Relaxed structures from a DFT study of MeSO3H adsorbed on α-cristobalite SiO2(101) with 2.4 OSiMe3 and 2.4 OH per nm²

They can include metastable forms and reference structures, such as a clean host or a free molecule. Learned potentials proposed many of the starting structures, and made any amorphous part.

A slab (C13H52O67SSi36), relaxed in r2SCAN+rVV10 with the first 40 atoms held:
169
Lattice="12.8567 0 0 -2.0524 12.6918 0 0 0 33" pbc="T T F"
H 7.08 2.814 5
H 3.353 5.987 5
H -0.375 9.16 5
H 8.755 12.333 5
H 1.73 0.184 5.474
H 10.859 3.357 5.474
H 7.132 6.53 5.474
H 3.405 9.703 5.474
O 5.86 1.102 6.332
O 2.133 4.275 6.332
O 11.262 7.448 6.332
O 7.535 10.621 6.332
Si 6.589 2.542 6.355
Si 2.862 5.715 6.355
Si -0.866 8.888 6.355
Si 8.264 12.061 6.355
Si 2.254 0.294 6.843
O 9.267 0.518 6.773
Si 11.383 3.467 6.843
O 5.539 3.691 6.773
Si 7.656 6.64 6.843
O 1.812 6.864 6.773
Si 3.929 9.813 6.843
O 10.941 10.037 6.773
O 0 2.816 6.898
O 9.129 5.989 6.898
O 5.402 9.162 6.898
O 1.675 12.335 6.898
Si 5.232 0.017 7.345
O 2.383 1.84 7.29
Si 1.505 3.19 7.345
O 11.512 5.013 7.29
Si 10.634 6.363 7.345
O 7.785 8.186 7.29
Si 6.907 9.536 7.345
O 4.058 11.358 7.29
O 7.806 2.577 7.414
O 4.078 5.75 7.414
O 0.351 8.923 7.414
O 9.48 12.096 7.414
Si 9.104 1.727 7.827
Si 5.374 4.89 7.848
Si 1.647 8.065 7.844
O 10.413 2.67 7.865
O 6.681 5.842 7.866
O 2.954 9.015 7.868
Si 10.778 11.236 7.854
O -0.771 12.186 7.866
O 5.288 0.633 8.835
O 1.581 3.811 8.837
O 10.704 6.991 8.834
O 6.889 10.124 8.865
O 8.866 1.143 9.301
O 5.157 4.291 9.331
O 1.414 7.479 9.328
O 10.58 10.656 9.351
O 9.479 5.111 10.149
O 0.482 1.875 10.198
Si 4.826 0.213 10.318
Si 1.108 3.361 10.311
Si 10.196 6.554 10.302
O 2.106 11.426 10.254
O 5.784 8.27 10.35
Si 6.454 9.741 10.383
O 11.074 0.621 10.638
Si 9.586 1.226 10.736
O 3.701 1.248 10.834
O 7.305 3.747 10.776
Si 5.805 4.342 10.811
O -0.025 4.383 10.834
O 3.552 6.896 10.761
Si 2.06 7.502 10.806
O 9.121 7.629 10.834
O -0.142 10.148 10.836
Si -1.66 10.706 10.847
O 5.396 10.805 10.993
Si 12.536 0.933 11.247
Si 8.812 4.108 11.233
O 6.065 0.274 11.34
O 9.68 2.746 11.292
Si 5.022 7.241 11.343
Si 1.375 10.425 11.289
O 2.329 3.408 11.367
O 5.878 5.859 11.369
O 11.421 6.51 11.352
O 2.147 9.021 11.376
O 7.739 9.778 11.362
O -1.596 12.22 11.42
O 8.702 0.338 11.726
Si 3.586 2.507 11.846
O 4.913 3.427 11.797
Si -0.154 5.649 11.835
O 1.154 6.596 11.777
O 10.315 9.78 11.828
Si 8.975 8.869 11.866
Si 5.306 12.154 11.887
O 12.471 1.624 12.709
O 8.879 4.763 12.716
H 12.138 2.525 12.783
O 4.968 7.883 12.817
O 1.456 11.086 12.803
H 8.331 5.533 12.899
H 1.166 12.004 12.892
O 3.364 1.905 13.322
O -0.321 5.077 13.332
H 4.154 7.922 13.346
O 8.741 8.286 13.339
H 7.593 2.4 13.385
O 5.169 11.939 13.472
H 10.962 7.717 13.789
H 6.52 6.239 13.941
H -0.15 8.002 13.88
H 6.029 1.94 14.043
H 6.119 9.69 14.047
H 2.557 10.712 14.02
H 8.056 12.267 14.037
H 9.997 1.32 14.168
H 3.207 4.868 14.23
C 7.097 1.979 14.262
C -1.012 7.588 14.413
O 2.638 8.204 14.413
C 9.665 0.383 14.621
H 0.679 3.002 14.641
H 4.8 4.224 14.645
Si 7.791 0.29 14.657
Si -0.664 5.802 14.798
C 7.092 6.465 14.842
Si 7.914 8.138 14.777
Si 3.093 2.472 14.87
C 3.744 4.215 14.926
H 9.931 4.798 14.864
C 6.723 9.533 14.938
O 3.083 10.57 14.855
H 0.934 1.303 15.001
H 7.8 5.656 15.039
H 7.254 2.681 15.087
C 1.279 2.313 15.234
H 7.269 10.453 15.153
H -1.163 8.174 15.318
C 10.795 4.82 15.529
S 2.786 9.169 15.48
H 0.507 9.753 15.494
H 10.083 0.336 15.63
H 1.649 6.281 15.563
H 11.127 3.786 15.67
H 6.372 6.47 15.666
H 3.884 0.311 15.784
H 6.039 9.345 15.768
H 3.658 4.657 15.921
C 0.789 5.739 15.958
C 4.004 1.364 16.056
H 5.071 1.576 16.094
H 1.101 4.723 16.194
C 9.099 8.261 16.212
H 9.687 9.181 16.171
C 1.22 9.429 16.249
H 1.08 2.5 16.292
H 9.78 7.414 16.285
C 5.18 12.404 16.334
H 4.101 12.299 16.408
H 10.485 5.197 16.506
O 3.763 8.941 16.494
H 5.624 11.444 16.599
H 0.905 8.488 16.692
H 0.491 6.207 16.902
H 1.36 10.19 17.013
H 7.556 0.449 17.076
H 3.603 1.491 17.065
H 8.506 8.292 17.131

A slab (C13H52O67SSi36), relaxed in r2SCAN+rVV10 with the first 40 atoms held:
169
Lattice="12.8567 0 0 -2.0524 12.6918 0 0 0 33" pbc="T T F"
H 7.08 2.814 5
H 3.353 5.987 5
H -0.375 9.16 5
H 8.755 12.333 5
H 1.73 0.184 5.474
H 10.859 3.357 5.474
H 7.132 6.53 5.474
H 3.405 9.703 5.474
O 5.86 1.102 6.332
O 2.133 4.275 6.332
O 11.262 7.448 6.332
O 7.535 10.621 6.332
Si 6.589 2.542 6.355
Si 2.862 5.715 6.355
Si -0.866 8.888 6.355
Si 8.264 12.061 6.355
Si 2.254 0.294 6.843
O 9.267 0.518 6.773
Si 11.383 3.467 6.843
O 5.539 3.691 6.773
Si 7.656 6.64 6.843
O 1.812 6.864 6.773
Si 3.929 9.813 6.843
O 10.941 10.037 6.773
O 0 2.816 6.898
O 9.129 5.989 6.898
O 5.402 9.162 6.898
O 1.675 12.335 6.898
Si 5.232 0.017 7.345
O 2.383 1.84 7.29
Si 1.505 3.19 7.345
O 11.512 5.013 7.29
Si 10.634 6.363 7.345
O 7.785 8.186 7.29
Si 6.907 9.536 7.345
O 4.058 11.358 7.29
O 7.806 2.577 7.414
O 4.078 5.75 7.414
O 0.351 8.923 7.414
O 9.48 12.096 7.414
Si 9.105 1.722 7.836
Si 5.377 4.892 7.846
Si 1.649 8.069 7.838
O 10.412 2.67 7.866
O 6.682 5.845 7.865
O 2.956 9.017 7.865
Si 10.778 11.234 7.851
O -0.777 12.194 7.866
O 5.251 0.62 8.845
O 1.522 3.811 8.846
O 10.666 7.009 8.826
O 6.945 10.156 8.843
O 8.9 1.121 9.315
O 5.184 4.296 9.333
O 1.429 7.474 9.316
O 10.591 10.627 9.335
O 9.604 5.067 10.198
O 5.847 8.245 10.238
Si 4.822 0.199 10.346
O 0.493 1.894 10.288
Si 10.235 6.554 10.313
Si 6.501 9.72 10.334
O 2.098 11.422 10.303
Si 1.124 3.386 10.351
O 11.097 0.592 10.706
O 7.376 3.77 10.738
O 3.631 6.91 10.666
Si 9.592 1.174 10.768
Si 5.87 4.343 10.796
Si 2.139 7.517 10.763
O -0.112 10.067 10.806
Si -1.622 10.632 10.82
O 3.736 1.251 10.911
O 9.117 7.551 10.91
O 5.399 10.748 10.918
O 0.008 4.37 10.984
O 6.116 0.26 11.306
Si 12.58 0.862 11.258
O 9.687 2.684 11.336
O 2.405 3.449 11.326
Si 8.876 4.079 11.256
O 11.524 6.594 11.278
Si 5.098 7.236 11.259
O 2.233 9.022 11.348
O 7.754 9.747 11.346
Si 1.381 10.402 11.344
O 5.935 5.858 11.367
O -1.542 12.159 11.375
O 1.271 6.591 11.747
O 8.721 0.256 11.753
O 4.997 3.427 11.79
O 10.332 9.721 11.786
Si 5.309 12.075 11.842
Si 3.642 2.551 11.865
Si -0.095 5.737 11.857
Si 8.981 8.842 11.889
O 12.59 1.439 12.803
O 8.931 4.699 12.751
O 5.041 7.843 12.762
H 8.483 5.533 12.919
H 4.639 8.707 12.895
O 1.419 10.972 12.853
H 12.382 2.368 12.955
H 0.772 11.602 13.19
O 3.387 2.097 13.384
O -0.305 5.393 13.413
O 8.703 8.328 13.377
H -0.169 8.481 13.361
O 5.118 11.677 13.385
H 7.553 2.094 13.611
H 0.785 0.525 13.757
H 11.031 8.107 13.834
H 5.863 1.711 13.937
H 3.968 5.076 14.145
H 6.785 6.036 14.206
C -0.794 8.107 14.177
C 6.871 1.661 14.349
H 6.404 9.889 14.323
H 9.761 0.421 14.424
H 1.065 3.878 14.396
H 2.203 6.952 14.406
O -0.692 12.662 14.351
O 10.209 11.177 14.498
H 5.34 4.094 14.655
Si -0.192 6.444 14.72
Si 5.324 12.606 14.758
Si 3.251 2.81 14.881
C 4.303 4.346 14.886
Si 8.023 8.081 14.871
H 8.303 5.577 15.017
C 7.487 6.301 15.002
H -0.711 8.829 14.99
C 6.523 9.155 15.119
H 0.86 2.3 15.158
H 6.913 2.301 15.234
C 1.458 3.208 15.16
H 5.616 8.55 15.151
C 7.126 12.673 15.238
C 1.577 6.675 15.259
S -1.599 11.753 15.284
H 7.567 11.704 15.469
H 10.595 5.556 15.738
H 2.025 5.809 15.74
H 3.226 11.751 15.716
H 11.956 0.91 15.855
H 4.287 4.839 15.861
H 6.938 6.187 15.942
H 1.609 7.509 15.966
O -0.682 10.932 16.01
H 3.314 0.643 16.076
H 9.287 0.627 16.115
H 1.318 3.69 16.131
C 11.637 5.648 16.053
H 10.172 7.896 16.139
H 6.604 9.694 16.065
C 4.261 11.813 16.057
H 4.868 1.466 16.213
C 3.791 1.617 16.199
C 9.249 8.467 16.213
H 9.511 9.525 16.201
H 12.008 4.643 16.265
H 4.602 10.796 16.257
C 12.589 0.219 16.408
H 0.528 0.736 16.941
H 11.662 6.22 16.983
H 4.275 12.366 16.999
H 9.93 12.326 17.097
H 3.501 2.011 17.178
H 8.787 8.239 17.178

A slab (C13H52O67SSi36), relaxed in r2SCAN+rVV10 with the first 40 atoms held:
169
Lattice="12.8567 0 0 -2.0524 12.6918 0 0 0 33" pbc="T T F"
H 7.08 2.814 5
H 3.353 5.987 5
H -0.375 9.16 5
H 8.755 12.333 5
H 1.73 0.184 5.474
H 10.859 3.357 5.474
H 7.132 6.53 5.474
H 3.405 9.703 5.474
O 5.86 1.102 6.332
O 2.133 4.275 6.332
O 11.262 7.448 6.332
O 7.535 10.621 6.332
Si 6.589 2.542 6.355
Si 2.862 5.715 6.355
Si -0.866 8.888 6.355
Si 8.264 12.061 6.355
Si 2.254 0.294 6.843
O 9.267 0.518 6.773
Si 11.383 3.467 6.843
O 5.539 3.691 6.773
Si 7.656 6.64 6.843
O 1.812 6.864 6.773
Si 3.929 9.813 6.843
O 10.941 10.037 6.773
O 0 2.816 6.898
O 9.129 5.989 6.898
O 5.402 9.162 6.898
O 1.675 12.335 6.898
Si 5.232 0.017 7.345
O 2.383 1.84 7.29
Si 1.505 3.19 7.345
O 11.512 5.013 7.29
Si 10.634 6.363 7.345
O 7.785 8.186 7.29
Si 6.907 9.536 7.345
O 4.058 11.358 7.29
O 7.806 2.577 7.414
O 4.078 5.75 7.414
O 0.351 8.923 7.414
O 9.48 12.096 7.414
Si 9.104 1.722 7.833
Si 5.377 4.892 7.844
Si 1.648 8.066 7.845
O 10.411 2.67 7.865
O 6.681 5.846 7.865
O 2.955 9.016 7.866
Si 10.778 11.234 7.855
O -0.773 12.187 7.866
O 5.253 0.653 8.831
O 1.578 3.798 8.842
O 10.667 6.995 8.841
O 6.904 10.163 8.839
O 8.883 1.114 9.303
O 5.187 4.288 9.325
O 1.433 7.492 9.337
O 10.596 10.628 9.345
O 9.663 5.032 10.209
O 2.208 11.363 10.225
Si 4.896 0.162 10.322
O 0.582 1.83 10.254
Si 1.199 3.321 10.337
Si 10.295 6.516 10.344
O 5.93 8.187 10.255
Si 6.54 9.682 10.338
O 11.148 0.593 10.575
Si 9.64 1.137 10.724
O 7.413 3.776 10.693
O 3.651 6.949 10.655
Si 5.892 4.3 10.778
Si 2.142 7.494 10.789
O -0.08 10.115 10.773
Si -1.606 10.652 10.825
O 0.08 4.312 10.935
O 3.78 1.109 11.006
O 9.203 7.5 11.019
O 5.438 10.65 11.024
O 6.216 0.217 11.238
Si 8.908 4.042 11.245
O 7.862 9.747 11.248
Si 12.589 0.878 11.251
O 9.703 2.638 11.325
O 2.487 3.368 11.306
O 11.604 6.524 11.284
Si 5.125 7.208 11.266
Si 1.425 10.407 11.268
O 5.909 5.801 11.392
O 2.186 8.994 11.42
O -1.552 12.158 11.414
O 8.824 0.164 11.706
O 5.073 3.311 11.743
O 1.319 6.527 11.773
O 10.401 9.71 11.823
Si 3.702 2.47 11.891
Si -0.03 5.636 11.86
Si 9.028 8.848 11.908
Si 5.382 12.044 11.854
O 12.476 1.499 12.742
O 8.954 4.651 12.745
O 1.462 11.121 12.749
O 5.078 7.821 12.764
H 1.37 12.082 12.802
H 12.145 2.396 12.856
H 4.702 8.696 12.895
H 8.37 5.381 12.969
O 3.481 2.049 13.423
H 7.89 2.135 13.389
O -0.24 5.158 13.376
O 8.644 8.495 13.419
O 5.148 11.785 13.418
H 3.028 5.151 13.619
H -0.542 8.107 13.61
H 6.194 1.992 13.866
H 10.66 7.539 13.853
H -1.116 11.817 13.864
H 4.706 4.728 13.989
H 6.743 6.098 13.975
C 7.221 1.846 14.203
H 1.153 10.411 14.248
H 9.977 0.305 14.265
C -1.218 7.622 14.319
H 6.205 9.899 14.272
C 3.684 4.71 14.376
H 10.919 10.341 14.464
H 0.765 3.226 14.568
Si 7.561 0.088 14.723
C -1.479 11.287 14.744
Si 3.216 2.957 14.818
Si -0.55 5.968 14.81
C 7.349 6.348 14.85
H 8.185 5.652 14.945
Si 7.876 8.136 14.854
H 7.412 2.541 15.025
H 10.242 4.659 15.086
C 6.38 9.216 15.102
O 0.786 9.969 15.054
C 7.33 12.658 15.117
H 1.205 1.651 15.249
H 1.72 6.839 15.216
H -1.295 8.274 15.188
H 5.485 8.602 15.224
C 1.431 2.719 15.266
H 3.659 5.36 15.252
H 10.67 11.918 15.281
H 7.651 11.649 15.376
C 11.095 4.896 15.725
H 6.706 6.184 15.719
C 0.991 6.272 15.798
S -0.128 10.985 15.845
H 3.365 12.249 15.813
H 9.62 0.619 15.963
H 5.346 2.492 16.024
H 11.565 3.953 16.016
H 6.495 9.816 16.006
O 0.586 12.222 16.003
C 4.417 12.207 16.106
C 4.28 2.378 16.219
H 1.469 5.367 16.17
H 1.223 3.084 16.274
C 9.024 8.411 16.29
H 9.498 9.395 16.29
H 9.812 7.663 16.363
H 4.64 11.176 16.385
H 4.073 1.341 16.479
H 10.728 5.376 16.635
H 0.718 6.891 16.658
H 6.587 0.138 16.995
O -0.601 10.267 16.985
H 4.037 2.991 17.093
H 8.427 8.345 17.205

A slab (C13H52O67SSi36), relaxed in r2SCAN+rVV10 with the first 40 atoms held:
169
Lattice="12.8567 0 0 -2.0524 12.6918 0 0 0 33" pbc="T T F"
H 7.08 2.814 5
H 3.353 5.987 5
H -0.375 9.16 5
H 8.755 12.333 5
H 1.73 0.184 5.474
H 10.859 3.357 5.474
H 7.132 6.53 5.474
H 3.405 9.703 5.474
O 5.86 1.102 6.332
O 2.133 4.275 6.332
O 11.262 7.448 6.332
O 7.535 10.621 6.332
Si 6.589 2.542 6.355
Si 2.862 5.715 6.355
Si -0.866 8.888 6.355
Si 8.264 12.061 6.355
Si 2.254 0.294 6.843
O 9.267 0.518 6.773
Si 11.383 3.467 6.843
O 5.539 3.691 6.773
Si 7.656 6.64 6.843
O 1.812 6.864 6.773
Si 3.929 9.813 6.843
O 10.941 10.037 6.773
O 0 2.816 6.898
O 9.129 5.989 6.898
O 5.402 9.162 6.898
O 1.675 12.335 6.898
Si 5.232 0.017 7.345
O 2.383 1.84 7.29
Si 1.505 3.19 7.345
O 11.512 5.013 7.29
Si 10.634 6.363 7.345
O 7.785 8.186 7.29
Si 6.907 9.536 7.345
O 4.058 11.358 7.29
O 7.806 2.577 7.414
O 4.078 5.75 7.414
O 0.351 8.923 7.414
O 9.48 12.096 7.414
Si 9.103 1.723 7.831
Si 5.377 4.892 7.845
Si 1.648 8.067 7.841
O 10.411 2.671 7.866
O 6.681 5.846 7.865
O 2.957 9.014 7.866
Si 10.78 11.234 7.856
O -0.775 12.192 7.866
O 5.263 0.624 8.839
O 1.543 3.808 8.842
O 10.676 7.003 8.83
O 6.924 10.163 8.843
O 8.871 1.125 9.305
O 5.188 4.298 9.333
O 1.418 7.48 9.323
O 10.611 10.633 9.35
O 9.579 5.088 10.204
O 5.817 8.262 10.242
Si 4.812 0.212 10.336
O 0.487 1.897 10.284
Si 1.118 3.384 10.341
Si 10.233 6.564 10.319
Si 6.474 9.736 10.335
O 2.09 11.433 10.282
O 11.088 0.589 10.638
Si 9.593 1.176 10.741
O 3.604 6.915 10.685
O 7.365 3.778 10.769
Si 5.859 4.352 10.802
Si 2.112 7.523 10.778
Si -1.628 10.677 10.848
O 3.729 1.283 10.864
O -0.001 4.4 10.911
O 9.13 7.591 10.898
O -0.124 10.094 10.886
O 5.378 10.759 10.945
O 6.1 0.277 11.307
Si 12.542 0.901 11.275
O 9.694 2.689 11.31
O 2.384 3.464 11.337
Si 8.875 4.08 11.26
O 11.502 6.593 11.312
Si 5.075 7.246 11.261
O 7.737 9.766 11.335
O 5.922 5.873 11.363
O 2.205 9.028 11.365
Si 1.393 10.436 11.355
O -1.579 12.195 11.41
O 8.72 0.267 11.733
Si 3.625 2.556 11.848
O 4.975 3.445 11.793
Si -0.105 5.717 11.847
O 1.241 6.608 11.774
O 10.308 9.778 11.83
Si 5.298 12.105 11.846
Si 8.966 8.871 11.878
O 12.439 1.513 12.778
O 8.96 4.687 12.761
O 5.028 7.853 12.766
O 1.498 11.198 12.765
H 12.085 2.402 12.885
H 4.61 8.711 12.894
H 8.434 5.465 12.966
O 3.39 2.079 13.362
O -0.307 5.272 13.379
O 8.684 8.373 13.375
O 5.126 11.761 13.408
H 7.668 2.182 13.502
H -0.199 8.343 13.616
H 1.241 10.88 13.642
H 10.948 7.937 13.817
H 5.999 1.838 13.951
H 3.576 5.118 14.045
H 6.65 6.086 13.958
H -1.177 12.332 14.086
H 9.914 0.518 14.21
H 6.309 9.884 14.206
H 11.053 10.658 14.168
C 7.032 1.785 14.297
C -0.934 7.905 14.299
H 0.854 3.518 14.504
H 5.069 4.313 14.531
Si 7.54 0.04 14.721
C -1.628 11.577 14.73
Si 3.186 2.795 14.84
C 4.018 4.455 14.794
Si -0.403 6.19 14.774
C 7.266 6.314 14.831
Si 7.904 8.065 14.81
H 8.042 5.555 14.944
H 1.991 6.787 14.895
C 9.382 0.038 15.035
H 0.914 1.862 15.087
C 6.482 9.236 15.063
H 7.146 2.454 15.155
C 1.364 2.85 15.199
H -0.972 8.523 15.197
H 7.728 11.722 15.156
H 10.3 11.945 15.164
H 5.558 8.69 15.257
H 10.28 5.197 15.392
O 0.794 10.937 15.462
C 1.256 6.38 15.593
H 6.607 6.22 15.699
H 3.999 0.654 15.822
H 3.978 4.969 15.756
H 9.606 0.599 15.948
C 11.262 5.271 15.864
H 6.682 9.871 15.928
H 3.519 11.787 15.872
H 11.626 4.253 16.023
H 1.654 5.457 16.009
S -0.512 11.179 16.029
C 4.025 1.71 16.113
H 5.082 1.954 16.209
H 1.165 3.195 16.217
H 9.931 7.606 16.196
C 9.094 8.3 16.214
H 9.506 9.31 16.249
C 4.543 12.032 16.162
H 1.149 7.099 16.41
H 5.003 11.114 16.528
H 2.372 0.364 16.577
H 11.144 5.74 16.843
O -1.096 10.213 16.899
O -0.444 12.526 16.868
H 6.552 0.046 16.994
H 3.588 1.836 17.109
H 8.553 8.142 17.152
